Relaxed point defects in SbB3Se6 (P-1)

Each is one defect in a periodic cell, named by the atoms that it adds and removes. Nearby atoms may have rearranged, and its site needn't be the most stable one. Unless it was free, the lattice is the bulk crystal's, which may come from another functional.

One Se vacancy (B18Sb6Se35, charge +2), loosely relaxed in r2SCAN+rVV10:
59
Lattice="-7.2126 7.74 -0.0598 1.5195 2.0411 -10.6547 -12.1948 -7.9677 -0.0515" pbc="T T T"
B -8.39 -0.193 -10.541
B -9.052 7.478 -10.499
B -15.069 0.095 -10.45
Se -6.836 0.654 -9.747
Se -0.375 0.745 -9.7
Se -13.429 0.771 -9.726
Se -9.964 -0.893 -9.624
Se -4.244 6.988 -9.593
Se -3.387 -0.995 -9.517
Se -6.957 -3.242 -9.066
Se -7.802 4.312 -9.135
Se -1.645 4.206 -8.951
Sb -11.233 -4.065 -8.671
Sb -5.292 3.661 -8.682
Sb -11.686 3.657 -8.645
B -7.05 0.728 -7.813
B -13.633 0.796 -7.771
B -9.521 -1.197 -7.749
B -0.537 0.836 -7.749
B -10.105 6.521 -7.695
B -3.726 6.633 -7.725
Se -11.62 -5.874 -6.825
Se -10.686 -2.406 -6.75
Se -5.882 1.929 -6.822
Se -12.51 2.02 -6.787
Se -11.18 5.244 -6.684
Se -4.735 5.294 -6.744
Se -8.16 -0.371 -6.648
Se -14.72 -0.333 -6.632
Se -1.548 -0.34 -6.57
Se -9.752 2.186 -4.309
Se -7.207 4.202 -4.26
Se -3.226 2.255 -4.232
Se -13.071 -3.5 -4.12
Se -11.921 -0.155 -4.067
Se -5.356 -0.207 -4.047
Se -6.708 -3.658 -3.721
B -8.305 2.891 -3.278
Se -6.966 7.997 -3.342
B -14.237 -4.696 -3.126
B -10.753 1.045 -3.089
B -4.273 1.108 -3.076
B -14.2 2.798 -2.537
Sb -12.403 -1.888 -2.205
Sb -7.32 5.664 -2.195
B -17.781 0.159 -2.053
Sb -5.79 -1.692 -1.977
Se -9.847 -2.37 -1.83
Se -16.84 -1.626 -1.787
Se -10.543 5.206 -1.807
Se -14.287 1.342 -1.415
Se -7.724 2.557 -1.44
Se -13.997 -4.719 -1.19
Se -10.864 1.147 -1.14
Se -4.518 1.126 -1.139
Se -10.46 -5.925 -1.017
B -9.291 2 -0.41
B -15.896 1.866 -0.257
B -3.131 2.163 -0.242

One Se vacancy (B18Sb6Se35, charge -2, atomic moments summing to 1 μB), loosely relaxed in r2SCAN+rVV10:
59
Lattice="-7.2126 7.74 -0.0598 1.5195 2.0411 -10.6547 -12.1948 -7.9677 -0.0515" pbc="T T T"
B -14.953 -0.304 -10.534
B -1.968 -0.124 -10.339
Se -13.457 0.686 -9.771
Se -7.554 8.472 -9.791
B -8.366 -0.834 -9.7
Se -7.427 0.861 -9.592
Se -4.281 6.921 -9.53
Se -3.485 -0.752 -9.282
Se -7.926 4.347 -9.062
Sb -10.937 -4.023 -8.963
Se -7.892 -3.666 -8.989
Se -1.492 4.254 -8.892
Sb -5.389 3.717 -8.635
Sb -11.899 3.912 -8.523
B -8.502 -1.786 -8.321
B -13.666 0.816 -7.826
B -0.379 0.934 -7.784
B -6.893 0.609 -7.723
B -3.757 6.647 -7.677
Se -10.444 -1.975 -7.569
B -9.968 6.611 -7.559
Se -11.321 -5.813 -6.998
Se -7.376 -1 -6.783
Se -5.847 1.955 -6.779
Se -12.642 2.092 -6.792
Se -4.779 5.31 -6.693
Se -14.671 -0.372 -6.641
Se -1.402 -0.136 -6.516
Se -10.759 5.171 -6.539
Se -9.69 2.146 -4.256
Se -7.291 4.332 -4.215
Se -5.921 7.611 -4.233
Se -9.124 -5.357 -4.105
Se -13.203 -3.429 -4.067
Se -3.255 2.191 -4.087
Se -11.938 -0.108 -4.036
Se -6.477 -3.574 -3.91
Se -5.472 -0.145 -3.862
B -17.281 0.99 -3.154
B -8.375 3.078 -3.19
B -14.236 -4.73 -3.047
B -10.801 1.099 -3.039
B -7.732 -4.712 -2.913
B -4.353 1.109 -2.893
Sb -6.737 6.042 -2.33
Sb -12.941 -1.649 -2.191
Sb -6.079 -1.907 -1.994
Se -16.46 -2.621 -1.82
Se -10.753 5.324 -1.679
Se -17.475 0.825 -1.266
Se -7.907 2.857 -1.312
Se -13.824 -4.896 -1.152
Se -10.999 1.235 -1.1
Se -14.654 2.675 -1.095
Se -4.573 1.212 -0.969
Se -10.424 -3.533 -0.794
B -9.406 -5.271 -0.365
B -9.444 2.139 -0.351
B -3.091 2.174 -0.158

One Se vacancy (B18Sb6Se35, charge -1, atomic moments summing to 0.5 μB), loosely relaxed in r2SCAN+rVV10:
59
Lattice="-7.2126 7.74 -0.0598 1.5195 2.0411 -10.6547 -12.1948 -7.9677 -0.0515" pbc="T T T"
B -14.941 -0.213 -10.489
B -1.912 -0.122 -10.409
B -8.337 -0.569 -9.849
Se -7.508 8.43 -9.773
Se -13.512 0.874 -9.75
Se -6.939 0.738 -9.644
Se -4.218 6.92 -9.478
Se -3.437 -0.823 -9.42
Se -8.014 -3.27 -9.103
Sb -11.097 -4.088 -9.02
Se -1.615 4.148 -8.953
Se -7.955 4.201 -8.833
B -8.879 -1.436 -8.52
Sb -5.364 3.707 -8.519
Sb -11.73 3.773 -8.543
Se -10.869 -1.739 -8.038
B -13.589 0.814 -7.797
B -0.455 0.954 -7.775
B -15.881 -1.324 -7.678
B -6.936 0.671 -7.673
B -2.849 -1.093 -7.574
Se -11.456 -5.759 -6.937
Se -8.006 -0.663 -6.807
Se -12.474 2.018 -6.779
Se -5.867 1.942 -6.658
Se -14.524 -0.442 -6.625
Se -10.995 5.3 -6.592
Se -4.728 5.34 -6.602
Se -1.553 -0.086 -6.544
Se -9.106 -5.364 -4.206
Se -3.347 2.268 -4.155
Se -6.012 7.629 -4.22
Se -12.985 -3.667 -3.971
Se -6.417 -3.592 -4.001
Se -5.51 -0.153 -3.977
Se -9.5 1.877 -4.046
Se -7.291 4.246 -4.046
Se -11.436 -0.658 -3.77
B -17.347 1.061 -3.223
B -7.719 -4.685 -3.025
B -4.452 1.143 -2.993
B -8.349 3.005 -2.966
B -2.03 3.09 -3.022
B -10.557 0.788 -2.818
Sb -6.727 6.047 -2.255
Sb -6.012 -1.915 -2.084
Sb -12.531 -2.159 -1.916
Se -16.409 -2.467 -1.779
Se -10.67 5.41 -1.762
Se -10.444 -6.681 -1.274
Se -13.843 -5.152 -1.194
Se -14.702 2.783 -1.171
Se -10.078 -3.128 -1.138
Se -4.74 1.259 -1.072
Se -8.01 2.936 -1.048
Se -10.939 1.031 -0.921
B -9.434 -5.137 -0.487
B -3.208 2.09 -0.217
B -9.476 2.049 -0.125

One B vacancy (B17Sb6Se36, charge -3), loosely relaxed in r2SCAN+rVV10:
59
Lattice="-7.2126 7.74 -0.0598 1.5195 2.0411 -10.6547 -12.1948 -7.9677 -0.0515" pbc="T T T"
B -14.884 -0.328 -10.555
B -2.002 -0.15 -10.43
Se -13.257 0.402 -9.79
Se -7.654 8.39 -9.688
Se -4.209 6.852 -9.596
Se -3.574 -0.886 -9.529
Se -7.023 0.842 -9.539
Se -10.026 -1.386 -9.368
Se -7.267 -3.773 -8.951
Se -8.054 4.37 -9.016
Se -1.435 4.283 -8.854
Sb -10.992 -4.011 -8.671
Sb -5.658 3.297 -8.698
Sb -11.917 3.572 -8.74
B -13.489 0.525 -7.856
B -3.085 -1.22 -7.669
B -0.622 0.754 -7.682
B -3.757 6.488 -7.722
B -7.209 0.757 -7.648
B -9.473 -1.522 -7.545
Se -12.314 1.75 -6.888
Se -11.634 -6.056 -6.795
Se -11.395 5.215 -6.779
Se -4.813 5.222 -6.761
Se -14.643 -0.503 -6.692
Se -10.304 -2.941 -6.458
Se -8.204 -0.479 -6.491
Se -1.783 -0.345 -6.544
Se -6.266 2.095 -6.529
Se -16.048 2.022 -4.214
Se -9.719 2.236 -4.213
Se -12.813 -3.727 -4.053
Se -3.219 2.316 -4.061
Se -7.401 4.52 -4.057
Se -6.392 -3.509 -3.953
Se -11.847 -0.254 -3.97
Se -6.317 7.884 -3.976
Se -5.545 0.083 -3.877
B -17.322 1.166 -3.08
B -8.457 3.194 -3.094
B -14.067 -4.781 -3.016
B -8.075 -4.224 -2.994
Se -9.184 -2.456 -3.042
B -10.751 1.062 -3.044
B -4.378 1.284 -2.883
Sb -11.656 -2.241 -2.216
Sb -6.084 -1.777 -2.089
Sb -6.768 6.142 -2.101
Se -16.424 -2.335 -1.855
Se -10.706 5.505 -1.781
Se -14.551 2.88 -1.241
Se -7.994 2.916 -1.224
Se -10.44 -6.32 -1.102
Se -13.722 -4.932 -1.112
Se -10.977 1.144 -1.107
Se -4.588 1.391 -0.949
B -9.519 2.132 -0.301
B -8.816 -5.627 -0.245
B -3.029 2.227 -0.132

One B vacancy (B17Sb6Se36, charge -2, atomic moments summing to 0.6 μB), loosely relaxed in r2SCAN+rVV10:
59
Lattice="-7.2126 7.74 -0.0598 1.5195 2.0411 -10.6547 -12.1948 -7.9677 -0.0515" pbc="T T T"
B -14.855 -0.334 -10.574
B -2.027 -0.133 -10.455
Se -13.218 0.352 -9.781
Se -7.652 8.389 -9.725
Se -4.188 6.827 -9.626
Se -3.597 -0.848 -9.533
Se -7.452 0.631 -9.473
Se -9.727 -1.132 -9.334
Se -7.3 -3.842 -8.959
Se -8.055 4.346 -9.023
Se -1.468 4.261 -8.833
Sb -11.951 3.569 -8.736
Sb -11.067 -4.139 -8.626
Sb -5.613 3.503 -8.648
B -13.487 0.518 -7.855
B -3.722 6.489 -7.764
B -3.086 -1.216 -7.688
B -0.621 0.742 -7.732
B -7.292 0.685 -7.586
B -9.438 -1.444 -7.474
Se -12.35 1.761 -6.866
Se -11.594 -6.069 -6.836
Se -11.384 5.223 -6.779
Se -4.79 5.198 -6.79
Se -14.651 -0.517 -6.691
Se -1.768 -0.33 -6.57
Se -6.153 1.992 -6.649
Se -10.466 -2.813 -6.511
Se -8.196 -0.498 -6.313
Se -16.034 2.021 -4.236
Se -9.751 2.27 -4.207
Se -7.383 4.5 -4.074
Se -12.793 -3.746 -4.045
Se -11.853 -0.256 -3.969
Se -3.165 2.282 -4.03
Se -6.286 7.87 -3.994
Se -6.367 -3.519 -3.944
Se -5.543 0.108 -3.865
Se -9.154 -2.45 -3.064
B -10.762 1.069 -3.05
B -17.315 1.176 -3.099
B -8.461 3.197 -3.098
B -14.035 -4.783 -2.98
B -8.065 -4.232 -3.007
B -4.353 1.275 -2.863
Sb -11.612 -2.241 -2.237
Sb -6.093 -1.763 -2.097
Sb -6.755 6.129 -2.139
Se -16.403 -2.296 -1.868
Se -10.712 5.523 -1.796
Se -14.588 2.899 -1.228
Se -7.991 2.921 -1.229
Se -10.471 -6.32 -1.125
Se -13.722 -4.883 -1.064
Se -10.98 1.138 -1.112
Se -4.562 1.37 -0.929
B -8.847 -5.643 -0.25
B -9.515 2.125 -0.316
B -3.017 2.221 -0.123

One Sb vacancy (B18Sb5Se36, charge -3), loosely relaxed in r2SCAN+rVV10:
59
Lattice="-7.2126 7.74 -0.0598 1.5195 2.0411 -10.6547 -12.1948 -7.9677 -0.0515" pbc="T T T"
B -8.268 -0.141 -10.558
B -14.948 -0.265 -10.506
B -1.985 -0.264 -10.445
Se -6.633 0.658 -9.893
Se -13.31 0.457 -9.752
Se -7.684 8.368 -9.749
Se -9.78 -0.841 -9.598
Se -3.506 -1.045 -9.517
Se -4.322 7.103 -9.489
Se -7.194 -3.608 -9.046
Se -7.946 4.075 -8.906
Sb -5.009 3.81 -8.761
Se -2.103 4.018 -8.798
Sb -11.837 3.614 -8.741
B -6.749 0.799 -7.947
B -13.497 0.601 -7.817
B -15.983 -1.258 -7.701
B -0.503 0.699 -7.695
B -10.224 6.464 -7.703
B -9.387 -1.078 -7.647
Se -5.324 1.825 -7.067
Se -11.403 -6.181 -6.968
Se -12.324 1.827 -6.88
Se -10.484 -2.222 -6.695
Se -7.962 -0.05 -6.719
Se -11.34 5.178 -6.731
Se -4.896 5.41 -6.704
Se -14.593 -0.47 -6.624
Se -1.697 -0.401 -6.562
Se -16.323 2.185 -4.298
Se -6.589 -3.536 -4.187
Se -5.342 -0.174 -4.106
Se -9.753 2.186 -4.121
Se -3.128 2.201 -3.989
Se -7.442 4.453 -4.005
Se -6.422 7.866 -3.992
Se -12.034 -0.119 -3.92
Se -12.954 -3.701 -3.805
B -14.939 2.991 -3.221
B -17.432 1.126 -3.094
B -4.336 1.061 -2.988
B -8.497 3.153 -2.995
B -10.861 1.093 -2.948
B -14.169 -4.846 -2.764
Sb -6.007 -1.894 -2.237
Sb -6.846 6.101 -2.079
Sb -12.366 -1.909 -2.014
Se -9.801 -2.328 -1.866
Se -16.489 -2.379 -1.802
Se -10.701 5.3 -1.815
Se -14.408 2.658 -1.376
Se -10.402 -6.44 -1.091
Se -4.761 1.095 -1.101
Se -8.022 2.904 -1.129
Se -11.024 1.167 -1.016
Se -13.98 -5.064 -0.834
B -15.966 2.017 -0.393
B -9.497 2.04 -0.154
B -3.391 2.01 -0.036

One Sb vacancy (B18Sb5Se36, charge -2, atomic moments summing to 0.6 μB), relaxed in r2SCAN+rVV10:
59
Lattice="-7.2126 7.74 -0.0598 1.5195 2.0411 -10.6547 -12.1948 -7.9677 -0.0515" pbc="T T T"
B -1.923 4.057 -10.669
B -14.958 -0.237 -10.53
B -8.278 -0.241 -10.542
B -1.978 -0.188 -10.434
Se -13.314 0.484 -9.785
Se -6.719 0.667 -9.845
Se -0.485 0.776 -9.698
Se -9.764 -1.07 -9.622
Se -3.51 -0.937 -9.489
Se -4.341 7.161 -9.498
Se -7.091 -3.62 -9.004
Se -7.993 4.142 -8.976
Se -2.183 4.073 -8.779
Sb -11.729 3.627 -8.725
Sb -5.097 3.836 -8.74
B -6.862 0.791 -7.904
B -13.478 0.623 -7.849
B -15.975 -1.238 -7.727
B -9.351 -1.247 -7.697
B -0.606 0.892 -7.724
B -10.176 6.517 -7.7
Se -5.529 1.897 -6.988
Se -11.709 -5.809 -6.897
Se -12.256 1.799 -6.904
Se -10.36 -2.517 -6.733
Se -14.581 -0.444 -6.653
Se -8.05 -0.15 -6.696
Se -11.243 5.196 -6.72
Se -4.924 5.472 -6.711
Se -1.623 -0.356 -6.575
Se -16.26 2.128 -4.254
Se -6.528 -3.565 -4.168
Se -9.749 2.209 -4.181
Se -5.385 -0.182 -4.081
Se -7.406 4.441 -4.068
Se -11.92 -0.216 -3.989
Se -3.172 2.193 -3.964
Se -6.382 7.89 -3.946
Se -12.997 -3.722 -3.783
B -14.874 2.965 -3.2
B -8.475 3.148 -3.057
B -4.375 1.048 -2.962
B -17.37 1.106 -3.023
B -10.806 1.057 -3.016
B -14.21 -4.866 -2.736
Sb -5.985 -1.919 -2.223
Sb -6.851 6.064 -2.122
Sb -12.357 -1.92 -2.037
Se -16.496 -2.4 -1.823
Se -9.807 -2.404 -1.847
Se -10.675 5.308 -1.796
Se -14.351 2.662 -1.348
Se -8.003 2.906 -1.188
Se -10.995 1.139 -1.087
Se -4.791 1.068 -1.072
Se -10.327 -6.476 -1.024
Se -14.019 -5.084 -0.81
B -15.89 2.002 -0.349
B -9.5 2.066 -0.227

One interstitial Se atom (B18Sb6Se37, charge -2), loosely relaxed in r2SCAN+rVV10:
61
Lattice="-7.2126 7.74 -0.0598 1.5195 2.0411 -10.6547 -12.1948 -7.9677 -0.0515" pbc="T T T"
B -8.365 -0.303 -10.455
B -2.056 -0.276 -10.511
B -14.832 -0.292 -10.361
Se -9.932 -1.086 -9.661
Se -13.105 0.216 -9.728
Se -0.527 0.625 -9.724
Se -6.979 0.824 -9.676
Se -3.571 -1.099 -9.615
Se -7.201 -2.969 -9.349
Se -4.202 7.168 -9.241
Se -1.549 4.183 -9.019
Se -7.89 4.337 -8.85
Sb -11.13 -4.167 -8.625
Sb -12.199 3.451 -8.627
Sb -5.334 3.783 -8.489
B -0.748 0.757 -7.791
B -10.339 6.415 -7.789
B -13.123 0.466 -7.658
B -7.132 0.758 -7.731
B -9.954 -0.812 -7.631
B -15.708 -1.369 -7.541
Se -13.934 2.278 -7.153
Se -11.167 0.765 -7.083
Se -11.807 -5.986 -6.843
Se -11.37 5.137 -6.77
Se -10.672 -2.554 -6.726
Se -8.16 -0.476 -6.663
Se -5.959 1.963 -6.716
Se -14.105 -0.982 -6.589
Se -1.883 -0.308 -6.622
Se -4.705 5.341 -6.528
Se -16.242 2.157 -4.437
Se -6.567 -3.426 -4.299
Se -3.231 2.263 -4.177
Se -12.956 -3.605 -4.049
Se -5.461 -0.096 -4.049
Se -9.56 2.113 -4.045
Se -7.273 4.392 -3.977
Se -6.189 7.716 -4.033
Se -11.814 -0.189 -3.862
B -14.824 2.976 -3.399
B -17.242 1.038 -3.191
B -14.097 -4.861 -3.096
B -4.344 1.133 -3.04
B -10.664 1.023 -2.864
B -8.323 3.112 -2.947
Sb -6.071 -1.919 -2.243
Sb -6.729 6.079 -2.057
Sb -12.319 -2.035 -2.048
Se -10.744 5.318 -1.87
Se -9.76 -2.497 -1.762
Se -16.421 -2.51 -1.672
Se -14.188 2.583 -1.606
Se -10.153 -6.513 -1.204
Se -13.656 -5.218 -1.239
Se -4.595 1.217 -1.113
Se -7.879 2.952 -1.06
Se -10.861 1.146 -0.924
B -8.603 -5.549 -0.535
B -3.038 2.043 -0.288
B -9.382 2.129 -0.134

One interstitial Se atom (B18Sb6Se37, charge -1, atomic moments summing to 0.7 μB), loosely relaxed in r2SCAN+rVV10:
61
Lattice="-7.2126 7.74 -0.0598 1.5195 2.0411 -10.6547 -12.1948 -7.9677 -0.0515" pbc="T T T"
B -2.066 -0.281 -10.47
B -14.879 -0.278 -10.435
B -8.39 -0.272 -10.437
Se -13.161 0.31 -9.834
Se -0.534 0.623 -9.701
Se -6.976 0.794 -9.657
Se -9.924 -1.101 -9.602
Se -3.585 -1.062 -9.539
Se -4.22 7.159 -9.285
Se -7.291 -3.165 -9.236
Se -1.542 4.194 -9.016
Se -7.89 4.328 -8.905
Sb -11.145 -4.207 -8.629
Sb -12.129 3.533 -8.601
Sb -5.33 3.789 -8.51
B -13.098 0.429 -7.792
B -0.726 0.744 -7.765
B -7.128 0.749 -7.707
B -10.31 6.433 -7.728
B -15.691 -1.373 -7.603
B -9.862 -0.952 -7.572
Se -11.126 0.733 -7.239
Se -13.683 2.248 -7.014
Se -11.794 -5.987 -6.823
Se -10.625 -2.629 -6.685
Se -14.051 -1.003 -6.69
Se -5.986 1.984 -6.705
Se -11.362 5.158 -6.708
Se -8.117 -0.511 -6.617
Se -1.814 -0.346 -6.573
Se -4.68 5.361 -6.552
Se -16.25 2.169 -4.389
Se -6.633 -3.379 -4.209
Se -3.218 2.274 -4.189
Se -12.967 -3.574 -4.071
Se -9.567 2.109 -4.105
Se -5.426 -0.098 -4.041
Se -7.309 4.423 -4.037
Se -6.217 7.74 -4.041
Se -11.83 -0.162 -3.91
B -14.874 3.01 -3.314
B -17.272 1.039 -3.174
B -14.1 -4.833 -3.106
B -4.316 1.144 -3.041
B -8.331 3.121 -3.014
B -10.671 1.045 -2.91
Sb -6.06 -1.851 -2.201
Sb -12.349 -1.993 -2.106
Sb -6.767 6.068 -2.112
Se -10.763 5.288 -1.827
Se -16.479 -2.522 -1.735
Se -9.811 -2.497 -1.733
Se -14.268 2.626 -1.504
Se -10.215 -6.541 -1.183
Se -13.66 -5.151 -1.242
Se -4.562 1.221 -1.114
Se -7.868 2.94 -1.13
Se -10.872 1.168 -0.971
B -15.879 2.117 -0.531
B -3.02 2.07 -0.291
B -9.37 2.13 -0.192

One interstitial B atom (B19Sb6Se36, charge +3), loosely relaxed in r2SCAN+rVV10:
61
Lattice="-7.2126 7.74 -0.0598 1.5195 2.0411 -10.6547 -12.1948 -7.9677 -0.0515" pbc="T T T"
B -8.936 7.616 -10.725
B -8.314 -0.354 -10.358
B -14.892 -0.246 -10.445
Se -10.402 6.558 -9.998
Se -0.346 0.763 -9.637
Se -6.454 -0.172 -9.475
Se -13.292 0.379 -9.467
Se -4.261 6.952 -9.535
Se -9.913 -0.924 -9.414
Se -8.032 3.632 -9.139
Se -7.239 -3.65 -8.921
Se -1.585 4.434 -8.904
Sb -11.97 3.065 -8.806
Sb -11.319 -4.283 -8.572
Sb -5.46 3.692 -8.641
B -6.43 -1.855 -8.179
B -3.161 -1.174 -8.025
B -0.776 0.749 -7.734
B -9.401 -1.493 -7.637
B -6.895 0.576 -7.636
B -3.933 6.668 -7.634
B -13.666 0.559 -7.55
Se -4.643 -2.308 -7.195
Se -2.034 -0.369 -6.706
Se -6.118 1.994 -6.685
Se -5.146 5.433 -6.732
Se -10.432 -2.708 -6.596
Se -7.687 -0.997 -6.64
Se -12.459 1.811 -6.63
Se 0.193 2.016 -6.618
Se -14.919 -0.399 -6.443
Se -9.42 2.052 -4.282
Se -9.048 -5.407 -4.115
Se -11.804 -0.186 -4.108
Se -3.129 2.398 -4.134
Se -12.855 -3.474 -4.004
Se -6.466 -3.412 -4.014
Se -5.407 0.094 -3.993
Se -7.169 4.376 -4.018
Se -6.162 7.815 -3.959
B -10.716 1.132 -3.169
B -8.299 3.104 -3.078
B -14.036 -4.694 -3.036
B -7.691 -4.561 -3.03
B -17.3 1.142 -3.027
B -4.273 1.331 -2.98
Sb -12.417 -1.74 -2.121
Sb -5.797 -1.696 -2.147
Sb -6.691 6.054 -2.099
Se -10.409 5.669 -2.009
Se -16.3 -2.247 -1.715
Se -9.788 -2.049 -1.563
Se -11.17 1.435 -1.3
Se -7.991 2.84 -1.166
Se -14.477 2.89 -1.192
Se -13.647 -4.93 -1.141
Se -10.349 -6.489 -1.014
Se -4.557 1.456 -1.049
B -9.537 1.97 -0.395
B -8.812 -5.612 -0.311
B -3.018 2.29 -0.215

One interstitial B atom (B19Sb6Se36, charge +2, atomic moments summing to 0.5 μB), loosely relaxed in r2SCAN+rVV10:
61
Lattice="-7.2126 7.74 -0.0598 1.5195 2.0411 -10.6547 -12.1948 -7.9677 -0.0515" pbc="T T T"
B -1.762 -0.084 -10.62
B -14.992 -0.46 -10.495
B -8.339 -0.327 -10.337
Se -3.26 -1.048 -9.845
Se -13.412 0.303 -9.67
Se -0.306 0.763 -9.667
Se -6.498 -0.091 -9.452
Se -4.359 6.809 -9.527
Se -9.951 -0.901 -9.42
Se -8.047 3.804 -9.179
Se -7.017 -3.636 -8.876
Sb -11.747 3.061 -8.881
Se -1.558 4.343 -8.866
Sb -11.253 -4.257 -8.59
Sb -5.479 3.695 -8.615
B -6.374 -1.764 -8.131
B -3.223 -0.977 -7.918
B -13.626 0.457 -7.737
B -0.669 0.778 -7.748
B -9.439 -1.456 -7.638
B -6.955 0.609 -7.604
B -3.937 6.597 -7.637
Se -4.7 -1.907 -6.993
Se -12.338 1.636 -6.836
Se -11.767 -5.992 -6.717
Se -1.959 -0.219 -6.677
Se -5.131 5.391 -6.672
Se -10.471 -2.68 -6.605
Se -7.76 -0.961 -6.632
Se -6.24 2.057 -6.65
Se -14.841 -0.476 -6.547
Se -9.495 2.038 -4.35
Se -9.001 -5.472 -4.082
Se -11.88 -0.191 -4.085
Se -3.145 2.398 -4.08
Se -7.349 4.472 -4.112
Se -12.822 -3.532 -3.958
Se -6.46 -3.411 -4.041
Se -5.457 0.136 -3.955
Se -6.159 7.834 -3.905
B -10.76 1.133 -3.192
B -8.367 3.117 -3.174
B -14.028 -4.728 -2.987
B -7.66 -4.565 -3.029
B -17.237 1.099 -2.957
B -4.295 1.329 -2.934
Sb -5.821 -1.709 -2.162
Sb -12.439 -1.761 -2.089
Sb -6.77 6.021 -2.115
Se -10.451 5.645 -1.972
Se -16.439 -2.519 -1.783
Se -9.812 -2.038 -1.55
Se -11.17 1.476 -1.32
Se -7.956 2.809 -1.287
Se -14.438 2.976 -1.188
Se -13.633 -4.99 -1.098
Se -17.404 1.141 -0.994
Se -4.555 1.407 -1.001
B -9.518 2.027 -0.456
B -8.696 -5.62 -0.25
B -3.006 2.225 -0.169

One interstitial Sb atom (B18Sb7Se36, charge +3), loosely relaxed in r2SCAN+rVV10:
61
Lattice="-7.2126 7.74 -0.0598 1.5195 2.0411 -10.6547 -12.1948 -7.9677 -0.0515" pbc="T T T"
B -14.781 -0.279 -10.56
B -8.533 -0.234 -10.567
B -2.021 -0.126 -10.313
Se -7.048 0.75 -9.802
Se -13.301 0.706 -9.727
Se -9.868 -1.304 -9.56
Se -4.11 6.848 -9.632
Se -7.58 8.219 -9.527
Se -3.651 -0.648 -9.359
Se -8.154 4.327 -9.104
Se -1.315 4.437 -9.023
Sb -11.223 -4.654 -8.769
Se -7.497 -3.716 -8.85
Sb -5.61 3.785 -8.656
Sb -11.988 3.927 -8.553
B -8.694 -2.159 -8.096
B -7.149 0.709 -7.864
B -13.634 0.789 -7.81
B -3.744 6.615 -7.741
B -3.189 -1.053 -7.511
B -0.662 0.628 -7.539
Se -10.025 -3.095 -6.811
Se -7.944 -0.771 -6.754
Sb -10.734 -0.477 -6.791
Se -6.296 2.034 -6.785
Se -11.772 -6.028 -6.665
Se -12.586 2.109 -6.747
Se -4.876 5.389 -6.743
Se -14.688 -0.358 -6.65
Se -4.481 -2.2 -6.548
Se -1.761 -0.474 -6.371
Se -12.982 -3.503 -4.313
Se -9.366 1.867 -4.283
Se -3.303 2.385 -4.26
Se -11.975 -0.053 -4.138
Se -16.095 2.101 -4.13
Se -7.175 4.307 -4.121
Se -6.126 7.705 -4.015
Se -6.635 -3.326 -3.879
Se -5.481 0.039 -3.907
B -14.104 -4.749 -3.288
B -8.235 3.009 -3.159
B -10.713 1.107 -3.13
B -17.249 0.989 -3.038
B -4.315 1.301 -2.994
B -7.745 -4.584 -2.904
Sb -12.59 -1.948 -2.31
Sb -6.654 5.933 -2.169
Sb -6.013 -1.642 -1.989
Se -16.27 -2.379 -1.844
Se -10.047 -2.302 -1.848
Se -10.705 5.481 -1.654
Se -13.542 -4.993 -1.426
Se -11.163 1.396 -1.263
Se -7.963 2.835 -1.237
Se -10.35 -6.664 -1.043
Se -7.445 -4.729 -0.969
Se -4.446 1.442 -1.049
B -9.581 2.157 -0.4
B -2.859 2.288 -0.348
B -8.954 -5.653 -0.227

One interstitial Sb atom (B18Sb7Se36, charge +2, atomic moments summing to 0.5 μB), loosely relaxed in r2SCAN+rVV10:
61
Lattice="-7.2126 7.74 -0.0598 1.5195 2.0411 -10.6547 -12.1948 -7.9677 -0.0515" pbc="T T T"
B -8.457 -0.2 -10.561
B -14.865 -0.3 -10.538
B -2.023 -0.198 -10.322
Se -6.924 0.727 -9.832
Se -13.401 0.658 -9.662
Se -4.194 6.796 -9.658
Se -7.608 8.274 -9.601
Se -9.816 -1.18 -9.523
Se -3.606 -0.813 -9.346
Se -8.162 4.225 -9.112
Se -1.319 4.439 -8.982
Se -7.479 -3.636 -8.89
Sb -11.127 -4.501 -8.728
Sb -5.599 3.747 -8.704
Sb -11.977 3.805 -8.544
B -8.654 -2.02 -8.069
B -6.96 0.612 -7.877
B -13.811 0.769 -7.76
B -3.923 6.642 -7.741
B -0.618 0.667 -7.609
B -3.055 -1.198 -7.517
Se -9.965 -3.015 -6.795
Se -7.682 -0.808 -6.781
Se -6.093 1.997 -6.839
Se -5.013 5.377 -6.758
Se -11.727 -6 -6.714
Sb -11.073 -0.439 -6.692
Se -12.767 2.086 -6.7
Se -15 -0.244 -6.618
Se -11.404 5.302 -6.562
Se -8.871 7.275 -6.479
Se -12.958 -3.491 -4.258
Se -9.47 1.942 -4.312
Se -16.114 2.151 -4.165
Se -3.263 2.385 -4.224
Se -12.132 0.005 -4.096
Se -7.263 4.332 -4.112
Se -6.092 7.703 -4.035
Se -6.632 -3.304 -3.927
Se -5.415 0.025 -3.925
B -14.087 -4.728 -3.236
B -10.787 1.152 -3.155
B -8.317 3.024 -3.153
B -17.23 1.008 -3.066
B -4.281 1.286 -2.975
B -7.733 -4.566 -2.949
Sb -12.545 -1.934 -2.252
Sb -6.675 5.954 -2.166
Sb -6.004 -1.649 -2.017
Se -10.007 -2.244 -1.862
Se -16.298 -2.403 -1.824
Se -10.717 5.424 -1.674
Se -13.538 -4.974 -1.372
Se -11.2 1.403 -1.274
Se -7.982 2.783 -1.252
Se -10.316 -6.627 -1.073
Se -7.392 -4.728 -1.024
Se -4.421 1.412 -1.028
B -9.599 2.115 -0.402
B -8.922 -5.603 -0.258
B -2.853 2.288 -0.3
